Relaxed crystal structures

BaSe (Pm-3m), relaxed in HSEsol:
{"group": "Pm-3m", "cell": {"a": 3.917}, "sites": [["Ba", "1a", 0, 0, 0], ["Se", "1b", 0.5, 0.5, 0.5]]}

BaS (Fm-3m), relaxed in HSEsol:
{"group": "Fm-3m", "cell": {"a": 6.345}, "sites": [["Ba", "4a", 0, 0, 0], ["S", "4b", 0.5, 0.5, 0.5]]}

BaSrS2 (R-3m), relaxed in HSEsol:
{"group": "R-3m", "cell": {"a": 4.352, "c": 21.373}, "sites": [["Ba", "3a", 0, 0, 0], ["Sr", "3b", 0, 0, 0.5], ["S", "6c", 0, 0, 0.2455]]}

BaZnS2 (I-42d), relaxed in r2SCAN:
{"group": "I-42d", "cell": {"a": 7.11, "c": 7.881}, "sites": [["Zn", "4a", 0, 0, 0], ["Ba", "4b", 0, 0, 0.5], ["S", "8d", 0.1647, 0.25, 0.125]]}

Ba2ZnS3 (Cmcm), relaxed in HSEsol:
{"group": "Cmcm", "cell": {"a": 4.178, "b": 13.37, "c": 12.159}, "sites": [["Ba", "4a", 0, 0, 0], ["Ba", "4c", 0, 0.2514, 0.25], ["Zn", "4c", 0, 0.5372, 0.25], ["S", "4c", 0, 0.9356, 0.25], ["S", "8f", 0, 0.6416, 0.0994]]}

BaS (P63/mmc), relaxed in r2SCAN:
{"group": "P6_3/mmc", "cell": {"a": 4.442, "c": 7.79}, "sites": [["Ba", "2a", 0, 0, 0], ["S", "2c", "1/3", "2/3", 0.25]]}

BaS (P63/mmc), relaxed in HSEsol:
{"group": "P6_3/mmc", "cell": {"a": 4.446, "c": 22.403}, "sites": [["Ba", "2a", 0, 0, 0], ["Ba", "4f", "1/3", "2/3", 0.835], ["S", "2b", 0, 0, 0.25], ["S", "4f", "1/3", "2/3", 0.0824]]}

BaZnS2 (Cmc21), relaxed in HSEsol:
{"group": "Cmc2_1", "cell": {"a": 3.991, "b": 13.743, "c": 7.026}, "sites": [["Ba", "4a", 0, 0.6218, 0.732], ["Zn", "4a", 0, 0.1122, 0.2561], ["S", "4a", 0, 0.0093, -0.006], ["S", "4a", 0, 0.7007, 0.2831]]}

BaZnS2 (C2/c), relaxed in r2SCAN:
{"group": "C2/c", "cell": {"a": 7.101, "b": 11.234, "c": 5.422, "beta": 111.58}, "sites": [["Ba", "4e", 0, 0.3576, 0.25], ["Zn", "4e", 0, 0.9866, 0.25], ["S", "8f", 0.2157, 0.113, 0.1303]]}

BaZnS2 (P3121), relaxed in HSEsol:
{"group": "P3_121", "cell": {"a": 6.956, "c": 7.559}, "sites": [["Zn", "3a", 0.4458, 0, "1/3"], ["Ba", "3b", 0.3491, 0, "5/6"], ["S", "6c", 0.4006, 0.279, 0.2177]]}

BaZnSe2 (P3121), relaxed in r2SCAN:
{"group": "P3_121", "cell": {"a": 7.354, "c": 7.851}, "sites": [["Zn", "3a", 0.455, 0, "1/3"], ["Ba", "3b", 0.3482, 0, "5/6"], ["Se", "6c", 0.3941, 0.2734, 0.2226]]}

BaCdS2 (P3121), relaxed in HSEsol:
{"group": "P3_121", "cell": {"a": 7.226, "c": 7.969}, "sites": [["Cd", "3a", 0.4248, 0, "1/3"], ["Ba", "3b", 0.3497, 0, "5/6"], ["S", "6c", 0.3936, 0.3066, 0.2322]]}
